Relaxed structures from a DFT study of these cases:
- a single Co adatom on bare TiN(111), ending in Ti
- a 2-atom Co cluster on bare TiN(111), ending in Ti
- a 3-atom Co cluster on bare TiN(111), ending in Ti
- a 4-atom Co cluster on bare TiN(111), ending in Ti
- a 5-atom Co cluster on bare TiN(111), ending in Ti
- a 6-atom Co cluster on bare TiN(111), ending in Ti

They can include metastable forms and reference structures, such as a clean host or a free molecule. Learned potentials proposed many of the starting structures, and made any amorphous part.

A slab (Co6N36O12Ti48, net moment 4 μB), relaxed in PBEsol with the first 48 atoms held:
102
Lattice="10.3475 0 0 -5.1737 8.9612 0 0 0 26.7" pbc="T T F"
O 1.725 0 2
O 6.898 0 2
O -0.862 1.494 2
O 4.311 1.494 2
O 1.725 2.987 2
O 6.898 2.987 2
O -0.862 4.481 2
O 4.311 4.481 2
O -3.449 5.974 2
O 1.725 5.974 2
O -0.862 7.468 2
O 4.311 7.468 2
Ti 3.449 0 2.95
Ti 8.623 0 2.95
Ti 0.862 1.494 2.95
Ti 6.036 1.494 2.95
Ti -1.725 2.987 2.95
Ti 3.449 2.987 2.95
Ti 0.862 4.481 2.95
Ti 6.036 4.481 2.95
Ti -1.725 5.974 2.95
Ti 3.449 5.974 2.95
Ti -4.312 7.468 2.95
Ti 0.862 7.468 2.95
N 0 0 4.17
N 5.174 0 4.17
N 2.587 1.494 4.17
N 7.761 1.494 4.17
N 0 2.987 4.17
N 5.174 2.987 4.17
N -2.587 4.481 4.17
N 2.587 4.481 4.17
N 0 5.974 4.17
N 5.174 5.974 4.17
N -2.587 7.468 4.17
N 2.587 7.468 4.17
Ti 1.725 0 5.389
Ti 6.898 0 5.389
Ti -0.862 1.494 5.389
Ti 4.311 1.494 5.389
Ti 1.725 2.987 5.389
Ti 6.898 2.987 5.389
Ti -0.862 4.481 5.389
Ti 4.311 4.481 5.389
Ti -3.449 5.974 5.389
Ti 1.725 5.974 5.389
Ti -0.862 7.468 5.389
Ti 4.311 7.468 5.389
N 3.434 0 6.606
N 8.63 0.013 6.605
N 0.863 1.493 6.619
N 6.044 1.507 6.605
N -1.716 3.002 6.615
N 3.458 2.973 6.614
N 0.87 4.467 6.605
N 6.035 4.481 6.619
N -1.74 5.974 6.605
N 3.456 5.961 6.606
N 0.862 7.468 6.594
N 6.019 7.468 6.614
Ti 5.156 0.031 7.787
Ti 7.777 1.523 7.835
Ti 2.603 4.45 7.835
Ti -0.018 5.943 7.787
Ti -2.621 7.467 7.835
Ti 2.622 7.468 7.787
Ti 10.339 0.003 7.855
Ti 2.587 1.486 7.856
Ti 0.007 2.992 7.855
Ti 5.18 2.982 7.855
Ti -2.587 4.489 7.855
Ti 5.166 5.97 7.855
N 6.908 0.018 8.974
N 1.734 5.957 8.973
N -0.883 7.467 8.973
N 1.713 0.003 9.077
N -0.854 1.502 9.078
N 4.304 1.505 9.069
N 1.727 2.975 9.078
N 6.901 2.999 9.078
N -0.87 4.468 9.068
N 4.32 4.472 9.077
N 6.887 5.97 9.078
N 4.325 7.467 9.068
Ti 0.862 7.468 10.068
Ti 6.064 1.427 10.189
Ti 0.862 1.493 10.164
Ti 8.598 2.945 10.183
Ti 3.424 3.029 10.183
Ti 0.89 4.547 10.19
Ti 6.035 4.48 10.164
Ti -1.682 6.031 10.189
Ti 3.378 5.982 10.189
Ti -4.263 7.467 10.183
Ti -1.682 8.903 10.189
Ti 3.378 8.952 10.189
Co 7.432 0.922 11.991
Co 2.26 5.046 11.989
Co 0.174 6.274 11.969
Co -1.933 7.466 11.989
Co 2.236 7.465 11.97
Co 0.174 8.655 11.97

A slab (Co6N36O12Ti48, net moment 5 μB), relaxed in PBEsol with the first 48 atoms held:
102
Lattice="10.3475 0 0 -5.1737 8.9612 0 0 0 26.7" pbc="T T F"
O 1.725 0 2
O 6.898 0 2
O -0.862 1.494 2
O 4.311 1.494 2
O 1.725 2.987 2
O 6.898 2.987 2
O -0.862 4.481 2
O 4.311 4.481 2
O -3.449 5.974 2
O 1.725 5.974 2
O -0.862 7.468 2
O 4.311 7.468 2
Ti 3.449 0 2.95
Ti 8.623 0 2.95
Ti 0.862 1.494 2.95
Ti 6.036 1.494 2.95
Ti -1.725 2.987 2.95
Ti 3.449 2.987 2.95
Ti 0.862 4.481 2.95
Ti 6.036 4.481 2.95
Ti -1.725 5.974 2.95
Ti 3.449 5.974 2.95
Ti -4.312 7.468 2.95
Ti 0.862 7.468 2.95
N 0 0 4.17
N 5.174 0 4.17
N 2.587 1.494 4.17
N 7.761 1.494 4.17
N 0 2.987 4.17
N 5.174 2.987 4.17
N -2.587 4.481 4.17
N 2.587 4.481 4.17
N 0 5.974 4.17
N 5.174 5.974 4.17
N -2.587 7.468 4.17
N 2.587 7.468 4.17
Ti 1.725 0 5.389
Ti 6.898 0 5.389
Ti -0.862 1.494 5.389
Ti 4.311 1.494 5.389
Ti 1.725 2.987 5.389
Ti 6.898 2.987 5.389
Ti -0.862 4.481 5.389
Ti 4.311 4.481 5.389
Ti -3.449 5.974 5.389
Ti 1.725 5.974 5.389
Ti -0.862 7.468 5.389
Ti 4.311 7.468 5.389
N 8.629 0 6.615
N 0.86 1.492 6.605
N 6.031 1.482 6.607
N 3.447 2.986 6.601
N 8.604 2.986 6.607
N 0.855 4.484 6.602
N 6.032 4.49 6.608
N -1.728 5.975 6.616
N 3.459 5.983 6.609
N -4.299 7.478 6.62
N 0.871 7.46 6.615
N -1.718 8.955 6.616
Ti 0.007 0 7.848
Ti 2.587 1.483 7.824
Ti 7.745 1.485 7.845
Ti -0.035 2.985 7.804
Ti 5.173 2.986 7.808
Ti 2.586 4.495 7.806
Ti 7.742 4.482 7.846
Ti -0.007 5.978 7.84
Ti 0.005 8.927 7.847
Ti 5.187 6.004 7.854
Ti -2.565 7.475 7.866
Ti 2.606 7.469 7.85
N 4.306 1.49 9.001
N 9.467 1.488 9.045
N 1.727 2.99 8.991
N -0.895 4.483 9.04
N 4.314 4.502 8.986
N 1.726 5.981 9.041
N 6.898 2.979 9.059
N -3.443 5.988 9.093
N -0.86 7.468 9.113
N 4.322 7.474 9.097
N 1.738 8.932 9.08
N -3.433 8.959 9.074
Ti 6.004 1.506 10.123
Ti 0.856 4.431 10.117
Ti 8.636 0.008 10.155
Ti 3.449 0.1 10.22
Ti 0.874 1.56 10.151
Ti -1.668 2.981 10.172
Ti 3.48 3.031 10.239
Ti 5.992 4.452 10.157
Ti 3.443 5.916 10.191
Ti -1.72 5.963 10.158
Ti 0.874 7.445 10.157
Ti -4.305 7.475 10.179
Co 0.344 2.978 11.942
Co 4.757 2.13 11.997
Co 4.564 4.5 12.029
Co 2.43 1.835 12.088
Co 2.271 4.306 12.069
Co 3.452 3.184 13.567

A slab (Co6N36O12Ti48, net moment 5 μB), relaxed in PBEsol with the first 48 atoms held:
102
Lattice="10.3475 0 0 -5.1737 8.9612 0 0 0 26.7" pbc="T T F"
O 1.725 0 2
O 6.898 0 2
O -0.862 1.494 2
O 4.311 1.494 2
O 1.725 2.987 2
O 6.898 2.987 2
O -0.862 4.481 2
O 4.311 4.481 2
O -3.449 5.974 2
O 1.725 5.974 2
O -0.862 7.468 2
O 4.311 7.468 2
Ti 3.449 0 2.95
Ti 8.623 0 2.95
Ti 0.862 1.494 2.95
Ti 6.036 1.494 2.95
Ti -1.725 2.987 2.95
Ti 3.449 2.987 2.95
Ti 0.862 4.481 2.95
Ti 6.036 4.481 2.95
Ti -1.725 5.974 2.95
Ti 3.449 5.974 2.95
Ti -4.312 7.468 2.95
Ti 0.862 7.468 2.95
N 0 0 4.17
N 5.174 0 4.17
N 2.587 1.494 4.17
N 7.761 1.494 4.17
N 0 2.987 4.17
N 5.174 2.987 4.17
N -2.587 4.481 4.17
N 2.587 4.481 4.17
N 0 5.974 4.17
N 5.174 5.974 4.17
N -2.587 7.468 4.17
N 2.587 7.468 4.17
Ti 1.725 0 5.389
Ti 6.898 0 5.389
Ti -0.862 1.494 5.389
Ti 4.311 1.494 5.389
Ti 1.725 2.987 5.389
Ti 6.898 2.987 5.389
Ti -0.862 4.481 5.389
Ti 4.311 4.481 5.389
Ti -3.449 5.974 5.389
Ti 1.725 5.974 5.389
Ti -0.862 7.468 5.389
Ti 4.311 7.468 5.389
N 8.63 0.003 6.617
N 0.855 1.495 6.606
N 6.037 1.481 6.613
N 3.449 2.987 6.598
N 8.605 2.984 6.615
N 0.849 4.481 6.602
N 6.038 4.487 6.606
N -1.731 5.97 6.617
N 3.456 5.986 6.602
N -4.299 7.482 6.615
N 0.867 7.46 6.616
N -1.714 8.954 6.613
Ti 0.011 0.008 7.85
Ti 2.584 1.476 7.805
Ti -0.032 2.985 7.829
Ti 5.19 2.981 7.805
Ti 2.573 4.505 7.789
Ti 7.748 4.475 7.85
Ti -0.013 5.97 7.84
Ti 5.191 6.001 7.829
Ti 2.598 7.477 7.84
Ti 7.749 1.48 7.857
Ti -2.569 7.471 7.857
Ti 0.014 8.936 7.856
N 4.322 1.476 9.014
N 1.711 2.99 8.978
N 4.316 4.494 8.978
N 1.716 5.989 9.037
N 9.471 1.49 9.071
N 6.9 2.976 9.068
N -0.88 4.483 9.065
N -3.44 5.985 9.071
N -0.858 7.46 9.099
N 4.318 7.485 9.065
N -3.44 8.954 9.068
N 1.73 8.954 9.099
Ti 3.452 2.983 10.13
Ti 0.874 7.448 10.145
Ti 8.63 0.002 10.158
Ti 3.41 0.073 10.19
Ti 0.893 1.553 10.179
Ti 5.993 1.564 10.19
Ti -1.677 2.988 10.192
Ti 0.891 4.434 10.164
Ti 5.969 4.484 10.179
Ti 3.474 5.926 10.164
Ti -1.73 5.969 10.158
Ti 6.012 7.427 10.192
Co 2.677 1.789 12.001
Co 0.667 3.019 12.005
Co 4.873 3.056 12
Co 2.696 4.291 12.023
Co 4.813 5.412 12.006
Co 3.394 3.084 13.69

A slab (Co6N36O12Ti48, net moment 7 μB), relaxed in r2SCAN+rVV10 with the first 48 atoms held:
102
Lattice="10.3475 0 0 -5.1737 8.9612 0 0 0 26.7" pbc="T T F"
O 1.725 0 2
O 6.898 0 2
O -0.862 1.494 2
O 4.311 1.494 2
O 1.725 2.987 2
O 6.898 2.987 2
O -0.862 4.481 2
O 4.311 4.481 2
O -3.449 5.974 2
O 1.725 5.974 2
O -0.862 7.468 2
O 4.311 7.468 2
Ti 3.449 0 2.95
Ti 8.623 0 2.95
Ti 0.862 1.494 2.95
Ti 6.036 1.494 2.95
Ti -1.725 2.987 2.95
Ti 3.449 2.987 2.95
Ti 0.862 4.481 2.95
Ti 6.036 4.481 2.95
Ti -1.725 5.974 2.95
Ti 3.449 5.974 2.95
Ti -4.312 7.468 2.95
Ti 0.862 7.468 2.95
N 0 0 4.17
N 5.174 0 4.17
N 2.587 1.494 4.17
N 7.761 1.494 4.17
N 0 2.987 4.17
N 5.174 2.987 4.17
N -2.587 4.481 4.17
N 2.587 4.481 4.17
N 0 5.974 4.17
N 5.174 5.974 4.17
N -2.587 7.468 4.17
N 2.587 7.468 4.17
Ti 1.725 0 5.389
Ti 6.898 0 5.389
Ti -0.862 1.494 5.389
Ti 4.311 1.494 5.389
Ti 1.725 2.987 5.389
Ti 6.898 2.987 5.389
Ti -0.862 4.481 5.389
Ti 4.311 4.481 5.389
Ti -3.449 5.974 5.389
Ti 1.725 5.974 5.389
Ti -0.862 7.468 5.389
Ti 4.311 7.468 5.389
N 8.625 0.009 6.621
N 0.862 1.494 6.632
N 6.043 1.5 6.621
N -1.719 2.997 6.629
N 3.455 2.977 6.629
N 0.869 4.474 6.621
N 6.036 4.481 6.632
N -1.734 5.977 6.621
N 3.452 5.965 6.621
N 0.862 7.468 6.613
N 6.024 7.468 6.629
N -1.734 8.959 6.621
Ti 5.165 0.015 7.828
Ti -0.009 5.96 7.828
Ti 2.604 7.468 7.828
Ti 10.343 0.002 7.871
Ti 2.588 1.488 7.87
Ti 7.774 1.518 7.865
Ti 0.004 2.991 7.871
Ti 5.178 2.984 7.87
Ti -2.586 4.486 7.87
Ti 2.601 4.457 7.865
Ti 5.169 5.972 7.87
Ti -2.614 7.468 7.865
N 6.904 0.01 9.021
N 1.73 5.965 9.022
N -0.874 7.468 9.022
N 1.711 0.003 9.094
N -0.853 1.504 9.094
N 4.307 1.501 9.08
N 1.729 2.974 9.094
N 6.903 3 9.094
N -0.867 4.473 9.08
N 4.32 4.47 9.094
N 6.885 5.972 9.094
N 4.32 7.468 9.079
Ti 6.043 1.449 10.226
Ti 0.862 1.494 10.224
Ti 3.436 3.01 10.242
Ti 8.61 2.964 10.242
Ti 0.869 4.526 10.226
Ti 6.036 4.481 10.224
Ti -1.689 6.003 10.226
Ti 3.407 5.991 10.226
Ti -4.285 7.468 10.242
Ti 0.862 7.468 10.202
Ti -1.689 8.933 10.226
Ti 3.406 8.945 10.225
Co 7.459 0.971 12.137
Co 2.285 5.003 12.137
Co 0.113 6.169 12.083
Co -1.983 7.468 12.137
Co 2.361 7.467 12.083
Co 0.113 8.766 12.084

A slab (Co6N36O12Ti48, net moment 4.6 μB), relaxed in RPBE with the first 48 atoms held:
102
Lattice="10.3475 0 0 -5.1737 8.9612 0 0 0 26.7" pbc="T T F"
O 1.725 0 2
O 6.898 0 2
O -0.862 1.494 2
O 4.311 1.494 2
O 1.725 2.987 2
O 6.898 2.987 2
O -0.862 4.481 2
O 4.311 4.481 2
O -3.449 5.974 2
O 1.725 5.974 2
O -0.862 7.468 2
O 4.311 7.468 2
Ti 3.449 0 2.95
Ti 8.623 0 2.95
Ti 0.862 1.494 2.95
Ti 6.036 1.494 2.95
Ti -1.725 2.987 2.95
Ti 3.449 2.987 2.95
Ti 0.862 4.481 2.95
Ti 6.036 4.481 2.95
Ti -1.725 5.974 2.95
Ti 3.449 5.974 2.95
Ti -4.312 7.468 2.95
Ti 0.862 7.468 2.95
N 0 0 4.17
N 5.174 0 4.17
N 2.587 1.494 4.17
N 7.761 1.494 4.17
N 0 2.987 4.17
N 5.174 2.987 4.17
N -2.587 4.481 4.17
N 2.587 4.481 4.17
N 0 5.974 4.17
N 5.174 5.974 4.17
N -2.587 7.468 4.17
N 2.587 7.468 4.17
Ti 1.725 0 5.389
Ti 6.898 0 5.389
Ti -0.862 1.494 5.389
Ti 4.311 1.494 5.389
Ti 1.725 2.987 5.389
Ti 6.898 2.987 5.389
Ti -0.862 4.481 5.389
Ti 4.311 4.481 5.389
Ti -3.449 5.974 5.389
Ti 1.725 5.974 5.389
Ti -0.862 7.468 5.389
Ti 4.311 7.468 5.389
N 0.862 7.468 6.647
N 8.627 0.01 6.653
N 0.862 1.494 6.665
N 6.042 1.502 6.653
N -1.718 2.999 6.661
N 3.456 2.976 6.661
N 0.869 4.473 6.653
N 6.036 4.481 6.665
N -1.735 5.976 6.654
N 3.453 5.965 6.654
N 6.023 7.468 6.661
N -1.735 8.96 6.654
Ti 5.16 0.025 7.878
Ti 10.34 0.003 7.929
Ti 2.588 1.486 7.929
Ti 7.775 1.518 7.916
Ti 0.006 2.993 7.929
Ti 5.18 2.982 7.929
Ti -2.585 4.489 7.929
Ti 2.601 4.456 7.916
Ti -0.014 5.95 7.878
Ti 5.166 5.971 7.929
Ti -2.615 7.468 7.916
Ti 2.615 7.468 7.878
N 6.908 0.017 9.093
N 1.734 5.958 9.093
N -0.881 7.468 9.093
N 1.711 0.003 9.175
N -0.853 1.504 9.175
N 4.307 1.501 9.167
N 1.729 2.974 9.175
N 6.903 3 9.175
N -0.867 4.473 9.167
N 4.32 4.471 9.175
N 6.885 5.972 9.175
N 4.32 7.468 9.167
Ti 0.862 7.468 10.248
Ti 6.059 1.445 10.338
Ti 0.862 1.494 10.31
Ti 3.432 3.017 10.325
Ti 8.606 2.957 10.325
Ti 0.886 4.53 10.338
Ti 6.036 4.481 10.31
Ti -1.694 6.019 10.338
Ti 3.395 5.979 10.338
Ti -4.277 7.468 10.325
Ti -1.694 8.916 10.338
Ti 3.395 8.957 10.338
Co 7.476 1 12.208
Co 2.302 4.974 12.208
Co 0.155 6.242 12.197
Co -2.018 7.468 12.208
Co 2.277 7.468 12.197
Co 0.155 8.693 12.197

A slab (Co6N36O12Ti48, net moment 10 μB), relaxed in r2SCAN+rVV10 with the first 48 atoms held:
102
Lattice="10.3475 0 0 -5.1737 8.9612 0 0 0 26.7" pbc="T T F"
O 1.725 0 2
O 6.898 0 2
O -0.862 1.494 2
O 4.311 1.494 2
O 1.725 2.987 2
O 6.898 2.987 2
O -0.862 4.481 2
O 4.311 4.481 2
O -3.449 5.974 2
O 1.725 5.974 2
O -0.862 7.468 2
O 4.311 7.468 2
Ti 3.449 0 2.95
Ti 8.623 0 2.95
Ti 0.862 1.494 2.95
Ti 6.036 1.494 2.95
Ti -1.725 2.987 2.95
Ti 3.449 2.987 2.95
Ti 0.862 4.481 2.95
Ti 6.036 4.481 2.95
Ti -1.725 5.974 2.95
Ti 3.449 5.974 2.95
Ti -4.312 7.468 2.95
Ti 0.862 7.468 2.95
N 0 0 4.17
N 5.174 0 4.17
N 2.587 1.494 4.17
N 7.761 1.494 4.17
N 0 2.987 4.17
N 5.174 2.987 4.17
N -2.587 4.481 4.17
N 2.587 4.481 4.17
N 0 5.974 4.17
N 5.174 5.974 4.17
N -2.587 7.468 4.17
N 2.587 7.468 4.17
Ti 1.725 0 5.389
Ti 6.898 0 5.389
Ti -0.862 1.494 5.389
Ti 4.311 1.494 5.389
Ti 1.725 2.987 5.389
Ti 6.898 2.987 5.389
Ti -0.862 4.481 5.389
Ti 4.311 4.481 5.389
Ti -3.449 5.974 5.389
Ti 1.725 5.974 5.389
Ti -0.862 7.468 5.389
Ti 4.311 7.468 5.389
N 8.632 0.005 6.628
N 0.86 1.492 6.623
N 6.038 1.487 6.624
N 3.451 2.982 6.612
N 8.609 2.99 6.627
N 0.853 4.478 6.615
N 6.034 4.487 6.623
N -1.735 5.971 6.629
N 3.456 5.983 6.618
N -4.306 7.478 6.63
N 0.867 7.463 6.622
N -1.716 8.951 6.625
Ti 2.589 1.474 7.837
Ti -0.022 2.979 7.849
Ti 5.185 2.981 7.834
Ti 2.587 4.489 7.817
Ti -0.02 5.971 7.844
Ti 0.01 0.006 7.876
Ti 7.757 1.488 7.875
Ti 7.745 4.481 7.878
Ti 5.181 5.997 7.867
Ti -2.582 7.465 7.884
Ti 2.601 7.484 7.856
Ti 0.014 8.945 7.865
N 1.72 2.98 9.016
N 4.307 4.494 9.03
N 1.72 5.985 9.017
N 6.914 0.007 9.096
N 4.322 1.473 9.056
N 9.472 1.491 9.103
N 6.898 2.979 9.091
N -0.883 4.48 9.08
N -3.443 5.983 9.108
N -0.865 7.456 9.097
N 4.315 7.477 9.102
N -3.437 8.955 9.099
Ti 3.435 0.034 10.23
Ti 0.899 1.539 10.229
Ti 6.015 1.535 10.218
Ti -1.699 2.992 10.239
Ti 3.446 2.978 10.198
Ti 0.874 4.481 10.198
Ti 5.972 4.477 10.23
Ti 0.869 7.435 10.171
Ti 6.019 7.434 10.241
Ti 3.451 8.96 10.224
Ti 3.428 5.946 10.252
Ti -1.694 5.969 10.251
Co 2.558 1.822 12.105
Co 4.901 3.113 12.098
Co 0.478 3.199 12.121
Co 2.719 4.321 12.099
Co 4.883 5.55 12.131
Co 0.938 5.871 12.158

A slab (Co6N36O12Ti48, net moment 5.9 μB), relaxed in RPBE with the first 48 atoms held:
102
Lattice="10.3475 0 0 -5.1737 8.9612 0 0 0 26.7" pbc="T T F"
O 1.725 0 2
O 6.898 0 2
O -0.862 1.494 2
O 4.311 1.494 2
O 1.725 2.987 2
O 6.898 2.987 2
O -0.862 4.481 2
O 4.311 4.481 2
O -3.449 5.974 2
O 1.725 5.974 2
O -0.862 7.468 2
O 4.311 7.468 2
Ti 3.449 0 2.95
Ti 8.623 0 2.95
Ti 0.862 1.494 2.95
Ti 6.036 1.494 2.95
Ti -1.725 2.987 2.95
Ti 3.449 2.987 2.95
Ti 0.862 4.481 2.95
Ti 6.036 4.481 2.95
Ti -1.725 5.974 2.95
Ti 3.449 5.974 2.95
Ti -4.312 7.468 2.95
Ti 0.862 7.468 2.95
N 0 0 4.17
N 5.174 0 4.17
N 2.587 1.494 4.17
N 7.761 1.494 4.17
N 0 2.987 4.17
N 5.174 2.987 4.17
N -2.587 4.481 4.17
N 2.587 4.481 4.17
N 0 5.974 4.17
N 5.174 5.974 4.17
N -2.587 7.468 4.17
N 2.587 7.468 4.17
Ti 1.725 0 5.389
Ti 6.898 0 5.389
Ti -0.862 1.494 5.389
Ti 4.311 1.494 5.389
Ti 1.725 2.987 5.389
Ti 6.898 2.987 5.389
Ti -0.862 4.481 5.389
Ti 4.311 4.481 5.389
Ti -3.449 5.974 5.389
Ti 1.725 5.974 5.389
Ti -0.862 7.468 5.389
Ti 4.311 7.468 5.389
N 8.633 0 6.662
N 0.862 1.494 6.658
N 6.034 1.484 6.656
N 3.446 2.984 6.652
N 8.61 2.985 6.657
N 0.853 4.481 6.651
N 6.033 4.488 6.654
N -1.731 5.976 6.663
N 3.457 5.98 6.653
N -4.302 7.478 6.667
N 0.866 7.462 6.662
N -1.72 8.959 6.667
Ti 0.013 0.005 7.933
Ti 2.584 1.482 7.918
Ti 7.756 1.483 7.918
Ti -0.027 2.982 7.901
Ti 5.176 2.984 7.889
Ti 2.582 4.493 7.88
Ti 7.75 4.479 7.914
Ti -0.013 5.977 7.914
Ti 5.188 5.997 7.925
Ti -2.574 7.475 7.944
Ti 2.597 7.473 7.915
Ti 0.008 8.937 7.925
N 4.311 1.489 9.133
N 1.72 2.99 9.11
N 6.898 2.975 9.146
N -0.892 4.483 9.148
N 4.316 4.495 9.105
N 1.718 5.985 9.13
N 9.475 1.49 9.165
N -3.442 5.984 9.18
N -0.862 7.465 9.196
N 4.32 7.481 9.175
N 1.739 8.938 9.173
N -3.435 8.957 9.194
Ti 6.022 1.518 10.28
Ti 0.882 1.552 10.336
Ti -1.699 2.984 10.32
Ti 0.855 4.45 10.269
Ti 6.003 4.461 10.312
Ti 3.452 5.944 10.308
Ti -1.729 5.968 10.309
Ti 0.87 7.445 10.299
Ti 6.026 7.445 10.345
Ti 3.455 8.959 10.301
Ti 3.443 0.067 10.356
Ti 3.468 3.017 10.353
Co 5.001 2.711 12.202
Co 0.421 3.068 12.196
Co 2.398 4.436 12.297
Co 4.701 5.092 12.295
Co 2.576 1.983 12.364
Co 3.603 3.436 13.914
